Relaxed surfaces of SrN4TiTaK (P4/nmm)

Miller indices refer to the conventional cell with roughly a = 4.0 Å, c = 15.8 Å. A slab's termination, or an adsorbate's site, needn't be the most stable one. Unless it was free, the lattice is the bulk crystal's, which may come from another functional.

A (001) slab (2 K, 8 N, 2 Sr, 2 Ta and 2 Ti atoms), relaxed in r2SCAN:
16
Lattice="3.9261 0 0 0 3.9261 0 0 0 29.5868" pbc="T T F"
K 0.982 0.982 7.78
N 2.945 2.945 8.434
Ta 2.945 2.945 10.218
N 2.945 0.982 11.005
N 0.982 2.945 11.005
Ti 0.982 0.982 11.635
N 0.982 0.982 13.45
Sr 2.945 2.945 13.546
Sr 0.982 0.982 16.041
N 2.945 2.945 16.136
Ti 2.945 2.945 17.952
N 2.945 0.982 18.582
N 0.982 2.945 18.582
Ta 0.982 0.982 19.369
N 0.982 0.982 21.153
K 2.945 2.945 21.807

A (100) slab (6 K, 24 N, 6 Sr, 6 Ta and 6 Ti atoms), relaxed in r2SCAN:
48
Lattice="3.9261 0 0 0 16.2796 0 0 0 25.3752" pbc="T T F"
K 2.945 7.087 7.728
N 0.982 12.409 7.698
N 0.982 3.523 7.83
Ta 2.945 11.618 7.848
Ti 2.945 2.908 7.903
N 2.945 9.856 7.956
Sr 2.945 15.016 7.978
N 2.945 1.152 8.174
N 0.982 6.297 9.488
Ta 0.982 4.495 9.625
N 2.945 12.361 9.712
Ti 0.982 13.011 9.716
N 0.982 14.834 9.701
Sr 0.982 1.203 9.805
N 2.945 3.705 9.753
K 0.982 9.225 9.787
K 2.945 6.978 11.593
Ti 2.945 3.172 11.717
N 0.982 3.815 11.704
Ta 2.945 11.648 11.749
N 0.982 12.422 11.672
Sr 2.945 15.015 11.736
N 2.945 1.358 11.822
N 2.945 9.866 11.798
Sr 0.982 1.265 13.64
Ta 0.982 4.631 13.626
N 0.982 6.413 13.577
N 0.982 14.922 13.553
N 2.945 3.858 13.703
N 2.945 12.465 13.671
Ti 0.982 13.108 13.658
K 0.982 9.302 13.782
K 2.945 7.055 15.588
N 0.982 12.575 15.622
Sr 2.945 15.076 15.57
N 2.945 1.445 15.674
Ti 2.945 3.269 15.66
N 0.982 3.919 15.663
Ta 2.945 11.785 15.75
N 2.945 9.983 15.888
N 0.982 15.127 17.202
Sr 0.982 1.263 17.398
N 0.982 6.424 17.419
Ta 0.982 4.661 17.527
N 2.945 12.756 17.546
Ti 0.982 13.371 17.472
K 0.982 9.192 17.647
N 2.945 3.871 17.677

A (112) slab (8 K, 32 N, 8 Sr, 8 Ta and 8 Ti atoms), relaxed in r2SCAN:
64
Lattice="5.5523 0 0 0 17.2004 0 0 0 25.7444" pbc="T T F"
Ta 0 2.731 7.934
Ti 2.776 11.993 8.106
N 0 4.49 8.293
N 2.776 13.758 8.535
K 2.776 5.242 8.597
Sr 0 13.752 8.739
N 1.359 1.882 8.964
N 4.194 1.882 8.964
K 0 7.478 9.147
N 1.433 11.166 9.052
N 4.12 11.166 9.052
N 2.776 8.126 9.34
Sr 2.776 16.169 9.375
N 0 16.183 9.571
Ta 2.776 9.79 10.024
Ti 0 0.727 10.063
Ta 2.776 2.141 10.448
Ti 0 11.118 10.473
N 2.776 3.839 11.01
K 0 4.366 11.211
N 0 12.813 11.152
Sr 2.776 12.902 11.199
N 1.392 0.931 11.548
N 4.161 0.931 11.548
N 1.386 9.994 11.566
N 4.167 9.994 11.566
K 2.776 6.567 11.868
N 0 7.132 12.006
Sr 0 15.27 12.028
N 2.776 15.384 12.014
Ta 0 8.816 12.609
Ti 2.776 17.098 12.627
Ta 0 1.215 13.136
Ti 2.776 10.133 13.118
N 0 2.899 13.738
N 2.776 11.847 13.73
Sr 0 11.962 13.716
K 2.776 3.464 13.876
N 1.386 0.037 14.178
N 4.167 0.037 14.178
N 1.392 9.1 14.197
N 4.161 9.1 14.197
K 0 5.665 14.533
Sr 2.776 14.33 14.545
N 0 14.419 14.592
N 2.776 6.192 14.734
Ta 2.776 7.89 15.296
Ti 0 16.113 15.272
Ta 2.776 0.241 15.72
Ti 0 9.304 15.681
N 0 11.049 16.174
N 2.776 1.906 16.405
Sr 2.776 11.062 16.37
K 0 2.553 16.598
N 1.433 16.066 16.692
N 4.12 16.066 16.692
N 1.359 8.149 16.781
N 4.194 8.149 16.781
Sr 0 13.48 17.006
K 2.776 4.789 17.147
N 2.776 13.474 17.209
N 0 5.541 17.452
Ti 2.776 15.238 17.638
Ta 0 7.3 17.81

A (113) slab (10 K, 40 N, 10 Sr, 10 Ta and 10 Ti atoms), relaxed in r2SCAN:
80
Lattice="5.5523 0 0 2.7762 18.2863 0 0 0 28.3238" pbc="T T F"
Ti 5.552 9.922 7.986
K 2.776 5.484 8.31
N 5.552 5.97 8.56
N 5.552 11.598 8.665
N 4.203 8.976 8.812
N 6.902 8.976 8.812
Sr 2.776 11.507 8.898
Ta 2.776 17.609 8.969
N 5.552 1.026 9.527
Ta 5.552 7.465 9.538
Sr 5.552 13.808 9.883
N 4.14 16.659 9.9
N 6.965 16.659 9.9
K 2.776 1.663 9.973
N 2.776 13.74 10.116
Ti 2.776 8.666 10.215
K 5.552 3.88 10.605
Ti 2.776 15.39 10.85
N 2.776 4.457 11.006
N 1.399 7.366 11.084
N 4.154 7.366 11.084
N 2.776 10.209 11.182
Sr 5.552 10.312 11.2
Ta 5.552 16.719 11.421
Ta 2.776 6.009 11.908
N 2.776 0.042 12.197
K 5.552 0.526 12.437
Sr 2.776 12.487 12.404
N 5.552 12.601 12.399
N 4.168 15.392 12.35
N 6.937 15.392 12.35
Ti 5.552 7.259 12.61
K 2.776 2.604 13.346
Ti 5.552 14.193 13.267
N 5.552 3.129 13.541
N 1.391 6.045 13.516
N 4.161 6.045 13.516
N 5.552 8.864 13.473
Sr 2.776 8.956 13.56
Ta 2.776 15.429 13.951
Ta 5.552 4.707 14.373
Sr 5.552 11.179 14.764
N 4.167 14.09 14.807
N 6.937 14.09 14.807
N 2.776 17.007 14.783
N 2.776 11.272 14.851
K 5.552 17.531 14.978
Ti 2.776 5.942 15.057
Ti 2.776 12.877 15.714
K 5.552 1.323 15.887
N 2.776 7.534 15.925
Sr 5.552 7.648 15.92
N 1.391 4.743 15.974
N 4.161 4.743 15.974
N 2.776 1.807 16.127
Ta 5.552 14.126 16.416
Ta 2.776 3.416 16.903
Sr 2.776 9.823 17.124
N 5.552 9.927 17.142
N 4.175 12.77 17.24
N 6.93 12.77 17.24
N 5.552 15.679 17.318
Ti 5.552 4.745 17.473
K 2.776 16.256 17.719
Ti 5.552 11.469 18.109
N 5.552 6.396 18.207
K 2.776 0.186 18.351
N 1.364 3.476 18.424
N 4.188 3.476 18.424
Sr 2.776 6.327 18.441
N 5.552 0.823 18.796
Ta 2.776 12.67 18.786
Ta 5.552 2.526 19.355
Sr 5.552 8.629 19.426
N 4.126 11.159 19.512
N 6.979 11.159 19.512
N 2.776 8.538 19.659
N 2.776 14.166 19.764
K 5.552 14.652 20.013
Ti 2.776 10.214 20.337

A (201) slab (12 K, 48 N, 12 Sr, 12 Ta and 12 Ti atoms), relaxed in r2SCAN:
96
Lattice="3.9261 0 0 0 32.795 0 0 0 27.5233" pbc="T T F"
K 0.982 7.014 7.761
N 0.982 9.65 8.31
N 2.945 12.213 8.344
Ta 0.982 11.417 8.407
N 0.982 28.745 8.724
Ti 2.945 29.304 8.801
N 0.982 3.356 8.941
Sr 0.982 14.778 8.94
Sr 2.945 0.636 9.126
Ta 2.945 4.08 9.208
N 2.945 31.051 9.195
N 2.945 5.878 9.264
N 0.982 17.147 9.419
Ti 0.982 18.924 9.358
N 2.945 19.537 9.362
K 0.982 23.183 9.661
K 2.945 8.829 10.068
N 0.982 11.928 10.342
N 0.982 25.83 10.288
Ti 2.945 12.571 10.428
Ta 0.982 27.608 10.429
N 2.945 14.383 10.63
N 2.945 28.415 10.628
N 0.982 0.782 10.849
Sr 0.982 30.848 10.794
Ti 0.982 2.587 11.01
N 2.945 3.287 11.017
Sr 2.945 17.011 11.043
N 0.982 19.492 11.294
Ta 2.945 20.299 11.255
N 2.945 22.102 11.339
K 0.982 6.344 11.524
K 2.945 25.013 12.008
N 0.982 9.191 12.104
Ta 0.982 10.966 12.28
N 2.945 11.742 12.288
N 0.982 28.148 12.571
Ti 2.945 28.773 12.589
Sr 0.982 14.319 12.67
N 2.945 30.575 12.839
Sr 2.945 0.383 12.901
N 0.982 3.015 12.961
Ta 2.945 3.769 13.148
N 0.982 16.915 13.064
Ti 0.982 18.73 13.173
N 2.945 19.37 13.243
N 2.945 5.542 13.352
K 0.982 22.545 13.486
K 2.945 8.37 14.037
N 0.982 25.373 14.172
N 0.982 11.545 14.28
Ti 2.945 12.185 14.35
Ta 0.982 27.146 14.375
N 2.945 14 14.459
N 2.945 27.9 14.562
Sr 0.982 30.532 14.622
N 0.982 0.34 14.684
Ti 0.982 2.142 14.934
Sr 2.945 16.596 14.853
N 2.945 2.767 14.952
N 0.982 19.173 15.236
Ta 2.945 19.949 15.243
N 2.945 21.724 15.419
K 0.982 5.902 15.515
K 2.945 24.571 16
N 0.982 8.813 16.184
N 2.945 11.423 16.23
Ta 0.982 10.616 16.268
Sr 0.982 13.904 16.48
N 0.982 27.627 16.506
Ti 2.945 28.328 16.513
Sr 2.945 0.067 16.729
N 2.945 30.133 16.674
N 0.982 2.5 16.895
N 0.982 16.532 16.893
Ta 2.945 3.307 17.095
Ti 0.982 18.344 17.095
N 2.945 5.085 17.236
N 2.945 18.987 17.182
K 0.982 22.086 17.455
K 2.945 7.732 17.862
N 2.945 13.768 18.105
N 0.982 11.378 18.162
Ti 2.945 11.991 18.166
N 0.982 25.037 18.259
Ta 0.982 26.835 18.316
N 0.982 32.659 18.328
Sr 0.982 30.279 18.397
Sr 2.945 16.137 18.583
N 2.945 27.559 18.582
Ti 0.982 1.611 18.723
N 2.945 2.17 18.8
Ta 2.945 19.498 19.116
N 0.982 18.702 19.18
N 2.945 21.265 19.213
K 2.945 23.901 19.762

A (201) slab (12 K, 48 N, 12 Sr, 12 Ta and 12 Ti atoms), relaxed in r2SCAN:
96
Lattice="3.9261 0 0 0 32.795 0 0 0 28.7762" pbc="T T F"
N 0.982 9.879 7.772
Ta 0.982 11.625 7.874
N 2.945 12.432 7.876
Sr 0.982 14.888 8.483
N 0.982 17.255 8.992
Ti 0.982 19.028 8.958
N 2.945 19.649 8.971
K 2.945 8.9 9.241
K 0.982 23.174 9.338
N 0.982 12.052 9.85
Ti 2.945 12.677 9.931
N 0.982 25.893 9.921
N 2.945 28.458 10.012
Ta 0.982 27.654 10.051
N 2.945 14.483 10.201
Sr 2.945 17.081 10.617
Sr 0.982 30.998 10.65
N 0.982 19.562 10.904
Ta 2.945 20.361 10.88
N 2.945 22.164 10.987
Ti 0.982 2.346 11.148
N 2.945 2.983 11.148
N 0.982 0.575 11.186
K 0.982 6.256 11.457
N 0.982 9.183 11.489
K 2.945 25.014 11.65
Ta 0.982 10.965 11.707
N 2.945 11.737 11.769
N 0.982 28.136 11.998
Ti 2.945 28.775 12.093
Sr 0.982 14.354 12.172
N 2.945 30.587 12.332
N 0.982 16.946 12.632
Sr 2.945 0.392 12.811
Ti 0.982 18.758 12.772
N 2.945 19.392 12.847
N 0.982 2.903 13.081
Ta 2.945 3.685 13.068
N 2.945 5.496 13.147
K 0.982 22.542 13.159
K 2.945 8.428 13.486
N 0.982 11.507 13.736
N 0.982 25.37 13.723
Ti 2.945 12.169 13.802
Ta 0.982 27.141 13.916
N 2.945 27.916 13.943
N 2.945 13.978 13.963
Sr 2.945 16.596 14.403
Sr 0.982 30.481 14.373
N 0.982 0.304 14.813
N 0.982 19.161 14.834
Ta 2.945 19.936 14.861
Ti 0.982 2.113 14.974
N 2.945 2.775 15.04
N 2.945 21.708 15.053
K 0.982 5.854 15.29
N 0.982 8.786 15.629
K 2.945 24.535 15.618
Ta 0.982 10.597 15.709
N 2.945 11.379 15.695
N 0.982 27.685 15.929
Sr 0.982 13.891 15.965
Ti 2.945 28.32 16.004
N 2.945 30.132 16.144
N 0.982 16.491 16.444
Sr 2.945 32.724 16.604
Ti 0.982 18.302 16.683
N 2.945 18.941 16.778
N 0.982 2.545 17.008
Ta 2.945 3.317 17.07
K 0.982 22.064 17.127
N 2.945 5.1 17.287
K 2.945 8.026 17.319
N 0.982 11.299 17.629
Ti 2.945 11.936 17.628
N 2.945 13.708 17.59
N 0.982 24.913 17.789
Ta 0.982 26.717 17.896
N 2.945 27.515 17.872
Sr 2.945 16.079 18.126
Sr 0.982 29.996 18.159
N 0.982 32.595 18.575
Ta 2.945 19.424 18.726
Ti 0.982 1.606 18.845
N 0.982 18.619 18.764
N 2.945 2.23 18.926
N 2.945 21.185 18.855
K 2.945 23.904 19.439
K 0.982 5.382 19.535
N 0.982 27.428 19.806
Ti 2.945 28.05 19.819
N 2.945 29.822 19.784
Sr 2.945 32.19 20.293
N 0.982 1.85 20.9
Ta 2.945 2.658 20.902
N 2.945 4.403 21.004

A (111) slab (8 K, 32 N, 8 Sr, 8 Ta and 8 Ti atoms), relaxed in r2SCAN with the first 24 atoms held:
64
Lattice="5.5523 0 0 2.7762 16.5146 0 0 0 26.5067" pbc="T T F"
K 2.776 7.968 11.343
N 5.552 8.612 11.453
N 1.388 2.334 11.79
N 4.164 2.334 11.79
Ta 5.552 10.372 11.753
Ti 2.776 11.767 11.991
N 2.776 13.557 12.296
Sr 5.552 13.652 12.312
Sr 2.776 16.11 12.731
N 5.552 16.205 12.748
Ti 2.776 1.481 13.053
Ta 5.552 2.876 13.291
N 4.164 10.914 13.253
N 6.94 10.914 13.253
N 5.552 4.635 13.591
K 2.776 5.28 13.701
K 5.552 7.501 14.08
N 2.776 8.146 14.189
N 1.388 1.868 14.527
N 4.164 1.868 14.527
Ta 2.776 9.905 14.489
Ti 5.552 11.3 14.727
N 5.552 13.09 15.033
Sr 2.776 13.185 15.049
Ta 5.572 3.598 7.96
N 5.596 5.388 8.072
N 3.863 12.072 8.092
K 2.816 6.134 8.214
K 5.595 8.34 8.508
N 2.881 9.005 8.669
N 1.37 2.889 9.101
N 4.204 2.935 9.105
Ta 2.838 10.765 9.111
Ti 5.288 12.341 9.291
Sr 2.703 14.191 9.563
N 5.407 14.076 9.757
Sr 2.726 0.088 10.023
N 5.524 0.13 10.14
Ti 5.542 1.928 10.353
N 6.872 11.401 10.36
Ta 2.776 3.382 10.533
N 4.124 11.27 10.577
N 2.77 5.144 10.842
K 5.551 5.698 10.947
N 2.777 15.717 15.447
Sr 5.543 15.655 15.423
Ti 5.544 0.993 15.804
N 6.897 10.36 15.894
Ta 2.772 2.368 16.011
N 4.089 10.431 16.14
N 2.789 4.123 16.382
K 5.571 4.749 16.582
K 2.802 6.925 16.922
N 5.64 7.619 16.971
Ta 5.601 9.424 17.119
N 1.405 1.244 17.222
N 4.099 1.184 17.216
Ti 2.5 10.973 17.461
N 2.613 12.765 17.58
Sr 5.471 12.801 17.862
Sr 2.715 15.298 18.018
N 5.482 15.31 18.227
Ti 2.737 0.6 18.317
N 6.621 10.343 18.508
